Relaxed surfaces of Zr12Al2GeBa (Cmcm)

Miller indices refer to the conventional cell with roughly a = 4.5 Å, b = 77.0 Å, c = 4.5 Å. A slab's termination, or an adsorbate's site, needn't be the most stable one. Unless it was free, the lattice is the bulk crystal's, which may come from another functional.

A (010) slab (4 Al, 2 Ba, 2 Ge and 24 Zr atoms), relaxed in r2SCAN:
32
Lattice="4.4507 0 0 0 4.4512 0 0 0 50.8846" pbc="T T F"
Ba 1.113 0 7.818
Ge 3.338 2.226 9.16
Zr 3.338 0 11.03
Zr 1.113 2.226 11.031
Zr 1.113 0 13.301
Zr 3.338 2.226 13.306
Zr 3.338 0 15.629
Zr 1.113 2.226 15.628
Zr 1.113 0 17.82
Al 3.338 2.226 17.785
Zr 3.338 0 19.963
Zr 1.113 2.226 19.965
Zr 1.113 0 22.099
Al 3.338 2.226 22.136
Zr 3.338 0 24.276
Zr 1.113 2.226 24.266
Zr 1.113 0 26.609
Zr 3.338 2.226 26.619
Al 1.113 2.226 28.749
Zr 3.338 0 28.786
Zr 1.113 0 30.922
Zr 3.338 2.226 30.92
Zr 3.338 0 33.064
Al 1.113 2.226 33.1
Zr 1.113 0 35.255
Zr 3.338 2.226 35.257
Zr 3.338 0 37.584
Zr 1.113 2.226 37.578
Zr 1.113 0 39.854
Zr 3.338 2.226 39.854
Ge 1.113 2.226 41.725
Ba 3.338 0 43.066

A (010) slab with Ba2 beyond the crystal's formula (8 Al, 6 Ba, 4 Ge and 48 Zr atoms), relaxed in r2SCAN:
66
Lattice="4.4512 0 0 0 8.9013 0 0 0 56.0142" pbc="T T F"
Ba 0 3.34 8.073
Ba 2.226 0.975 10.498
Ba 2.226 5.702 10.498
Ge 0 3.338 11.507
Ge 0 7.789 12.02
Zr 0 1.29 13.57
Zr 0 5.387 13.57
Zr 2.226 7.788 13.639
Zr 2.226 3.338 13.67
Zr 0 7.789 15.772
Zr 2.226 1.107 15.891
Zr 0 3.338 15.92
Zr 2.226 5.57 15.892
Zr 0 1.08 18.2
Zr 2.226 3.338 18.208
Zr 0 5.596 18.2
Zr 2.226 7.789 18.186
Al 0 3.338 20.34
Zr 2.226 1.12 20.387
Zr 2.226 5.556 20.387
Al 0 7.789 20.358
Zr 0 1.112 22.526
Zr 2.226 3.338 22.526
Zr 0 5.564 22.526
Zr 2.226 7.789 22.528
Zr 2.226 1.111 24.664
Al 0 3.338 24.7
Zr 2.226 5.565 24.664
Al 0 7.789 24.702
Zr 0 1.114 26.83
Zr 2.226 3.338 26.839
Zr 0 5.562 26.831
Zr 2.226 7.789 26.839
Zr 2.226 1.113 29.175
Zr 0 3.339 29.183
Zr 2.226 5.563 29.176
Zr 0 7.787 29.184
Al 0 1.113 31.312
Zr 2.226 3.337 31.35
Al 0 5.563 31.314
Zr 2.226 7.79 31.35
Zr 2.226 1.113 33.487
Zr 0 3.337 33.489
Zr 2.226 5.563 33.488
Zr 0 7.789 33.489
Zr 2.226 3.345 35.627
Zr 2.226 7.781 35.627
Al 0 1.113 35.657
Al 0 5.563 35.674
Zr 2.226 1.113 37.828
Zr 0 3.305 37.814
Zr 2.226 5.563 37.806
Zr 0 7.822 37.814
Zr 2.226 3.332 40.123
Zr 0 5.563 40.094
Zr 2.226 7.795 40.123
Zr 0 1.112 40.243
Zr 2.226 5.563 42.344
Zr 2.226 1.113 42.375
Zr 0 3.514 42.444
Zr 0 7.612 42.444
Ge 0 1.112 43.994
Ge 0 5.563 44.508
Ba 2.226 3.2 45.516
Ba 2.226 7.926 45.516
Ba 0 5.562 47.941

A (010) slab with Ba2 beyond the crystal's formula (4 Al, 4 Ba, 2 Ge and 24 Zr atoms), relaxed in r2SCAN:
34
Lattice="4.4507 0 0 0 4.4512 0 0 0 56.0142" pbc="T T F"
Ba 3.338 0 7.705
Ba 1.113 2.226 10.467
Ge 3.338 0 11.654
Zr 1.113 0 13.597
Zr 3.338 2.226 13.597
Zr 3.338 0 15.861
Zr 1.113 2.226 15.869
Zr 1.113 0 18.19
Zr 3.338 2.226 18.192
Al 3.338 0 20.35
Zr 1.113 2.226 20.385
Zr 1.113 0 22.528
Zr 3.338 2.226 22.526
Al 3.338 0 24.7
Zr 1.113 2.226 24.664
Zr 1.113 0 26.831
Zr 3.338 2.226 26.84
Zr 3.338 0 29.183
Zr 1.113 2.226 29.174
Al 1.113 0 31.314
Zr 3.338 2.226 31.35
Zr 3.338 0 33.486
Zr 1.113 2.226 33.488
Zr 3.338 2.226 35.629
Al 1.113 0 35.664
Zr 3.338 0 37.824
Zr 1.113 2.226 37.823
Zr 3.338 2.226 40.145
Zr 1.113 0 40.153
Zr 3.338 0 42.417
Zr 1.113 2.226 42.417
Ge 1.113 0 44.361
Ba 3.338 2.226 45.547
Ba 1.113 0 48.309
